Relaxed structures: Pm-3m BaZrO3(110) on P42/nmc ZrO2(100)

3 cells of BaZrO3(110) on 4 of ZrO2(100), with [1-11] along [010]; the film is strained by +1.2% and −1.0% in the plane and +0.1% along its normal. The learned potential PET-MAD placed the film on the substrate, for up to three pairs of terminations. DFT then relaxed up to 6 Å on each side of the interface, with the rest of the substrate held and the rest of the film rigid, and the same atoms of each slab alone.

The interface (21 Ba, 151 O and 65 Zr atoms), relaxed in r2SCAN+rVV10:
237
Lattice="7.1917 0 0 0 10.4024 0 0 0 53.76" pbc="T T F"
O 1.797 0.977 6.901
O 5.393 0.977 6.901
O 1.797 6.178 6.901
O 5.393 6.178 6.901
O 1.797 3.429 6.956
O 5.393 3.429 6.956
O 1.797 8.63 6.956
O 5.393 8.63 6.956
Zr 0 2.107 7.24
Zr 3.595 2.107 7.24
Zr 0 7.309 7.24
Zr 3.595 7.309 7.24
Zr 1.799 4.759 8.506
Zr 5.394 4.759 8.506
Zr 1.799 9.96 8.506
Zr 5.394 9.96 8.506
O 0.001 0.749 8.76
O 3.597 0.749 8.76
O 3.594 3.389 8.793
O 7.19 3.389 8.793
O 0.001 5.95 8.76
O 3.597 5.95 8.76
O 3.594 8.59 8.793
O 7.19 8.59 8.793
O 1.795 4.185 10.57
O 5.391 4.185 10.57
O 1.795 9.386 10.57
O 5.391 9.386 10.57
O 1.799 1.598 10.724
O 5.394 1.598 10.724
Zr 0.003 2.546 10.727
Zr 3.599 2.546 10.727
O 1.799 6.799 10.724
O 5.394 6.799 10.724
Zr 0.003 7.747 10.727
Zr 3.599 7.747 10.727
Zr 1.798 0 12.412
Zr 5.394 0 12.412
O 0 1.041 12.412
O 3.596 1.041 12.412
O 0 3.642 12.412
O 3.596 3.642 12.412
Zr 1.798 5.201 12.412
Zr 5.394 5.201 12.412
O 0 6.242 12.412
O 3.596 6.242 12.412
O 0 8.843 12.412
O 3.596 8.843 12.412
O 1.798 1.56 14.21
O 5.394 1.56 14.21
Zr 0 2.601 14.21
Zr 3.596 2.601 14.21
O 1.798 4.16 14.21
O 5.394 4.16 14.21
O 1.798 6.761 14.21
O 5.394 6.761 14.21
Zr 0 7.802 14.21
Zr 3.596 7.802 14.21
O 1.798 9.361 14.21
O 5.394 9.361 14.21
Zr 1.798 0 16.008
Zr 5.394 0 16.008
O 0 1.041 16.008
O 3.596 1.041 16.008
O 0 3.642 16.008
O 3.596 3.642 16.008
Zr 1.798 5.201 16.008
Zr 5.394 5.201 16.008
O 0 6.242 16.008
O 3.596 6.242 16.008
O 0 8.843 16.008
O 3.596 8.843 16.008
O 1.798 1.56 17.806
O 5.394 1.56 17.806
Zr 0 2.601 17.806
Zr 3.596 2.601 17.806
O 1.798 4.16 17.806
O 5.394 4.16 17.806
O 1.798 6.761 17.806
O 5.394 6.761 17.806
Zr 0 7.802 17.806
Zr 3.596 7.802 17.806
O 1.798 9.361 17.806
O 5.394 9.361 17.806
Zr 1.798 0 19.603
Zr 5.394 0 19.603
O 0 1.041 19.603
O 3.596 1.041 19.603
O 0 3.642 19.603
O 3.596 3.642 19.603
Zr 1.798 5.201 19.603
Zr 5.394 5.201 19.603
O 0 6.242 19.603
O 3.596 6.242 19.603
O 0 8.843 19.603
O 3.596 8.843 19.603
O 1.78 6.868 21.147
O 1.796 1.685 21.186
O 5.38 4.113 21.338
Zr 0.013 7.776 21.328
O 5.432 1.532 21.442
Zr 3.624 2.537 21.386
Zr 0.01 2.609 21.391
Zr 3.548 7.817 21.372
O 5.342 9.334 21.389
O 1.927 9.4 21.442
O 1.734 4.207 21.545
O 5.385 6.697 21.494
O 3.495 0.968 23.087
Zr 5.327 5.253 23.065
O 3.363 6.206 23.067
O 0.028 8.807 23.061
O 0.216 0.956 23.171
O 0.089 6.212 23.205
O 3.772 3.669 23.334
O 3.706 8.8 23.323
Zr 5.462 10.263 23.304
O 6.928 3.643 23.384
Zr 1.861 10.076 23.426
Zr 1.728 4.928 23.51
O 5.405 1.526 24.668
O 5.225 6.353 24.845
Zr 7.09 7.577 24.841
Zr 0.193 2.148 24.856
Zr 3.551 2.315 24.85
Zr 3.407 7.497 24.888
O 1.742 3.541 25.022
O 1.681 8.775 25.013
O 5.866 9.242 25.039
O 1.979 1.017 25.203
O 1.855 6.216 25.291
O 4.161 3.268 26.581
O 3.968 8.183 26.696
O 7.019 1.76 26.805
O 6.789 7.191 26.814
Ba 6.65 9.616 27.72
Ba 4.472 5.87 27.836
O 4.321 0.746 27.976
Zr 5.524 2.544 27.965
O 6.741 4.33 28.004
Ba 1.946 2.58 28.079
Zr 0.691 6.129 28.093
Zr 3.188 9.376 28.099
O 1.834 7.82 28.367
O 1.832 0.079 29.272
O 2.087 5.066 29.26
O 4.398 3.411 29.514
O 4.348 8.688 29.522
O 6.617 1.688 29.57
O 6.73 6.701 29.598
Zr 0.715 0.799 30.91
O 1.927 2.557 30.932
Zr 3.148 4.292 30.926
Ba 4.353 0.853 30.957
Ba 6.708 4.224 30.957
O 4.295 6.041 30.982
Ba 1.932 7.743 31.022
Zr 5.542 7.738 30.982
O 6.765 9.441 30.972
O 6.732 1.673 32.431
O 4.332 3.41 32.427
O 1.937 5.14 32.431
O 6.729 6.877 32.427
O 4.334 8.608 32.431
O 1.935 10.345 32.427
O 4.332 0.81 33.911
Ba 1.936 2.542 33.912
Zr 5.531 2.543 33.912
O 6.729 4.277 33.911
Zr 0.737 6.01 33.912
Ba 4.333 6.009 33.912
O 1.934 7.745 33.911
Zr 3.134 9.478 33.912
Ba 6.73 9.477 33.912
O 6.729 1.676 35.396
O 4.334 3.407 35.399
O 1.935 5.143 35.396
O 6.732 6.874 35.399
O 4.332 8.611 35.396
O 1.937 10.342 35.399
Zr 0.737 0.809 36.88
Ba 4.333 0.808 36.88
O 1.934 2.543 36.88
Zr 3.134 4.276 36.88
Ba 6.73 4.276 36.88
O 4.332 6.011 36.88
Ba 1.936 7.743 36.88
Zr 5.531 7.744 36.88
O 6.729 9.478 36.88
O 6.732 1.673 38.367
O 4.332 3.41 38.364
O 1.937 5.14 38.367
O 6.729 6.877 38.364
O 4.334 8.608 38.367
O 1.935 10.345 38.364
O 4.332 0.81 39.848
Ba 1.936 2.542 39.849
Zr 5.531 2.543 39.849
O 6.729 4.277 39.848
Zr 0.737 6.01 39.849
Ba 4.333 6.009 39.849
O 1.934 7.745 39.848
Zr 3.134 9.478 39.849
Ba 6.73 9.477 39.849
O 6.729 1.676 41.332
O 4.334 3.407 41.336
O 1.935 5.143 41.332
O 6.732 6.874 41.336
O 4.332 8.611 41.332
O 1.937 10.342 41.336
Zr 0.765 0.793 42.832
Ba 4.336 0.805 42.78
O 1.927 2.554 42.826
Zr 3.163 4.26 42.832
Ba 6.733 4.272 42.78
O 4.324 6.021 42.826
Ba 1.939 7.74 42.78
Zr 5.56 7.728 42.832
O 6.721 9.489 42.826
O 6.568 1.795 44.104
O 1.774 5.262 44.104
O 4.171 8.73 44.104
O 1.813 0.048 44.447
O 4.21 3.515 44.447
O 6.607 6.982 44.447
Zr 5.707 2.416 45.754
Ba 1.984 2.532 45.837
Zr 0.913 5.883 45.754
Ba 4.381 6 45.837
Zr 3.31 9.351 45.754
Ba 6.779 9.467 45.837
O 4.204 0.906 45.871
O 6.601 4.373 45.871
O 1.807 7.841 45.871
O 7.008 1.493 46.825
O 2.213 4.961 46.825
O 4.611 8.428 46.825

The strained slab of Pm-3m BaZrO3(110) alone (21 Ba, 63 O and 21 Zr atoms), relaxed in r2SCAN+rVV10:
105
Lattice="7.1917 0 0 0 10.4024 0 0 0 33.6" pbc="T T F"
O 6.995 1.508 6.862
O 2.201 4.975 6.862
O 4.598 8.443 6.862
O 4.201 0.907 7.821
Ba 1.976 2.537 7.834
O 6.599 4.375 7.822
Ba 4.374 6.004 7.835
O 1.804 7.842 7.821
Ba 6.771 9.472 7.834
Zr 5.695 2.421 7.938
Zr 0.901 5.889 7.937
Zr 3.298 9.356 7.937
O 1.808 0.052 9.233
O 4.205 3.52 9.232
O 6.603 6.988 9.233
O 6.562 1.799 9.585
O 1.769 5.268 9.585
O 4.165 8.734 9.585
Zr 0.761 0.796 10.85
Ba 4.331 0.803 10.903
O 1.925 2.555 10.856
Zr 3.158 4.263 10.85
Ba 6.728 4.271 10.903
O 4.323 6.022 10.856
Ba 1.933 7.739 10.903
Zr 5.555 7.731 10.85
O 6.72 9.49 10.857
O 4.331 3.413 12.348
O 6.728 6.88 12.348
O 1.934 10.348 12.348
O 6.73 1.676 12.351
O 1.936 5.144 12.351
O 4.333 8.611 12.351
O 4.33 0.813 13.832
Ba 1.935 2.545 13.832
Zr 5.53 2.546 13.832
O 6.728 4.28 13.832
Zr 0.735 6.013 13.832
Ba 4.332 6.013 13.832
O 1.933 7.748 13.832
Zr 3.132 9.481 13.832
Ba 6.729 9.48 13.832
O 6.728 1.679 15.316
O 4.333 3.41 15.319
O 1.934 5.146 15.316
O 6.73 6.877 15.319
O 4.331 8.614 15.316
O 1.936 10.345 15.319
Zr 0.735 0.812 16.801
Ba 4.332 0.811 16.801
O 1.933 2.546 16.8
Zr 3.132 4.279 16.801
Ba 6.729 4.279 16.801
O 4.33 6.014 16.8
Ba 1.935 7.746 16.801
Zr 5.53 7.747 16.801
O 6.728 9.481 16.8
O 6.73 1.676 18.288
O 4.331 3.413 18.284
O 1.936 5.144 18.288
O 6.728 6.88 18.284
O 4.333 8.611 18.288
O 1.934 10.348 18.284
O 4.33 0.813 19.768
Ba 1.935 2.545 19.769
Zr 5.53 2.546 19.769
O 6.728 4.28 19.768
Zr 0.735 6.013 19.769
Ba 4.332 6.013 19.769
O 1.933 7.748 19.768
Zr 3.132 9.481 19.769
Ba 6.729 9.48 19.769
O 6.728 1.679 21.253
O 4.333 3.41 21.256
O 1.934 5.146 21.253
O 6.73 6.877 21.256
O 4.331 8.614 21.253
O 1.936 10.345 21.256
Ba 4.334 0.808 22.701
O 1.925 2.557 22.747
Ba 6.732 4.275 22.701
O 4.322 6.024 22.747
Ba 1.937 7.743 22.701
O 6.72 9.492 22.747
Zr 0.764 0.796 22.752
Zr 3.161 4.263 22.752
Zr 5.558 7.731 22.752
O 6.567 1.798 24.024
O 1.773 5.266 24.024
O 4.17 8.733 24.024
O 1.811 0.051 24.367
O 4.209 3.518 24.367
O 6.606 6.985 24.367
Zr 5.706 2.419 25.674
Zr 0.911 5.886 25.674
Zr 3.308 9.354 25.674
O 4.203 0.909 25.792
Ba 1.983 2.535 25.757
O 6.6 4.376 25.792
Ba 4.38 6.003 25.757
O 1.806 7.844 25.792
Ba 6.777 9.47 25.757
O 7.006 1.496 26.745
O 2.212 4.964 26.745
O 4.609 8.431 26.745
